Relaxed structures: Pt3Sn(111) on LaOBr(001) (matlockite structure)

The metal film is strained to fit the substrate, and the learned potential PET-MAD placed it. DFT then relaxed the substrate's upper half and the film's two nearest planes, with the rest of the film rigid.

The strained film alone (36 Pt and 12 Sn atoms), relaxed in r2SCAN+rVV10:
48
Lattice="4.1434 4.1434 0 -12.4303 8.2869 0 0 0 34.0223" pbc="T T F"
Sn -2.887 2.615 21.506
Sn -4.267 8.14 21.508
Sn -9.789 9.524 21.509
Pt -0.06 1.842 21.704
Pt 1.902 4.067 21.7
Pt -0.913 4.593 21.706
Pt -3.624 5.441 21.698
Pt -6.439 5.971 21.705
Pt -9.149 6.828 21.699
Pt -1.445 7.363 21.706
Pt -6.965 8.743 21.71
Pt -7.82 11.496 21.707
Pt 1.475 2.398 23.937
Pt -1.319 3.009 23.945
Pt -4.048 3.78 23.937
Sn 3.504 4.436 23.896
Pt 0.708 5.156 23.949
Sn -2.021 5.814 23.899
Pt -4.813 6.546 23.94
Sn -7.545 7.193 23.899
Pt -10.341 7.922 23.944
Pt -5.427 9.309 23.938
Pt -8.224 9.917 23.947
Pt -2.693 8.54 23.95
Pt -1.81 1.482 26.206
Sn 0.262 3.553 26.206
Pt -2.5 4.244 26.206
Sn -5.262 4.934 26.206
Pt -8.025 5.625 26.206
Pt -0.429 6.316 26.206
Pt -3.191 7.006 26.206
Pt -5.953 7.697 26.206
Pt -8.715 8.387 26.206
Pt -11.478 9.078 26.206
Sn -6.643 10.459 26.206
Pt -9.406 11.15 26.206
Pt -0.198 1.942 28.521
Sn -2.961 2.633 28.521
Pt 1.873 4.014 28.52
Pt -0.889 4.704 28.521
Pt -3.651 5.395 28.52
Pt -6.413 6.085 28.521
Pt -9.176 6.776 28.52
Pt -1.579 7.467 28.521
Sn -4.342 8.157 28.521
Pt -7.104 8.848 28.521
Sn -9.866 9.538 28.521
Pt -7.794 11.61 28.521

The substrate's slab alone (20 Br, 20 La and 20 O atoms), relaxed in r2SCAN+rVV10:
60
Lattice="4.1434 4.1434 0 -12.4303 8.2869 0 0 0 34.0223" pbc="T T F"
Br -2.073 4.141 5.5
Br 2.07 4.141 5.5
Br -10.36 8.285 5.5
Br -6.217 8.285 5.5
Br -2.073 8.285 5.5
La -0.002 2.07 7.087
La -8.289 6.213 7.087
La -4.145 6.213 7.087
La -0.002 6.213 7.087
La -8.289 10.357 7.087
O -2.074 2.07 8.278
O 2.07 2.07 8.278
O -4.146 4.142 8.278
O -0.002 4.142 8.278
O 4.141 4.142 8.278
O -6.217 6.213 8.278
O -2.074 6.213 8.278
O -8.289 8.285 8.278
O -4.146 8.285 8.278
O -6.217 10.357 8.278
La -2.073 4.142 9.472
La 2.07 4.142 9.472
La -10.36 8.285 9.472
La -6.217 8.285 9.472
La -2.073 8.285 9.472
Br 0 2.072 10.97
Br -8.287 6.215 10.97
Br -4.143 6.215 10.97
Br 0 6.215 10.97
Br -8.287 10.359 10.97
Br -6.215 4.143 13.006
Br -2.072 4.143 13.006
Br 2.072 4.143 13.006
Br -10.359 8.287 13.006
Br -6.215 8.287 13.006
La -0.002 2.07 14.503
La -8.289 6.213 14.503
La -4.145 6.213 14.503
La -0.002 6.213 14.503
La -8.289 10.357 14.503
O -2.074 2.07 15.696
O 2.069 2.07 15.696
O -4.146 4.141 15.696
O -0.003 4.141 15.696
O 4.141 4.141 15.696
O -6.218 6.213 15.696
O -2.074 6.213 15.696
O -8.289 8.285 15.696
O -4.146 8.285 15.696
O -6.218 10.357 15.696
La -2.074 4.141 16.887
La 2.069 4.141 16.887
La -10.361 8.285 16.887
La -6.218 8.285 16.887
La -2.074 8.285 16.887
Br -0.002 2.07 18.474
Br -8.289 6.213 18.474
Br -4.146 6.213 18.474
Br -0.002 6.213 18.474
Br -8.289 10.356 18.474

The strained film alone (36 Pt and 12 Sn atoms), relaxed in r2SCAN+rVV10:
48
Lattice="4.1434 4.1434 0 -12.4303 8.2869 0 0 0 34.0223" pbc="T T F"
Sn -3.089 2.453 20.66
Sn -4.471 7.978 20.66
Sn -9.995 9.359 20.66
Pt -0.33 1.749 20.853
Pt 1.76 3.837 20.852
Pt -1.024 4.534 20.864
Pt -3.764 5.218 20.852
Pt -6.549 5.915 20.864
Pt -9.289 6.6 20.852
Pt -1.711 7.273 20.853
Pt -7.236 8.654 20.853
Pt -7.93 11.439 20.864
Pt 1.264 2.245 23.092
Pt -1.512 2.935 23.098
Pt -4.261 3.626 23.092
Sn 3.329 4.323 23.051
Pt 0.575 5.021 23.097
Sn -2.196 5.704 23.051
Pt -4.949 6.402 23.097
Sn -7.72 7.086 23.051
Pt -10.474 7.783 23.097
Pt -2.893 8.459 23.098
Pt -5.642 9.151 23.092
Pt -8.417 9.84 23.098
Pt -1.989 1.356 25.359
Sn 0.083 3.427 25.359
Pt -2.68 4.118 25.359
Sn -5.442 4.809 25.359
Pt -8.204 5.499 25.359
Pt -0.608 6.19 25.358
Pt -3.37 6.88 25.359
Pt -6.133 7.571 25.358
Pt -8.895 8.261 25.359
Pt -11.657 8.952 25.358
Sn -6.823 10.333 25.359
Pt -9.586 11.024 25.359
Pt -0.378 1.816 27.674
Sn -3.14 2.507 27.674
Pt 1.694 3.888 27.673
Pt -1.069 4.578 27.674
Pt -3.831 5.269 27.673
Pt -6.593 5.959 27.674
Pt -9.355 6.65 27.673
Pt -1.759 7.341 27.674
Sn -4.521 8.031 27.674
Pt -7.284 8.722 27.674
Sn -10.046 9.412 27.674
Pt -7.974 11.484 27.674
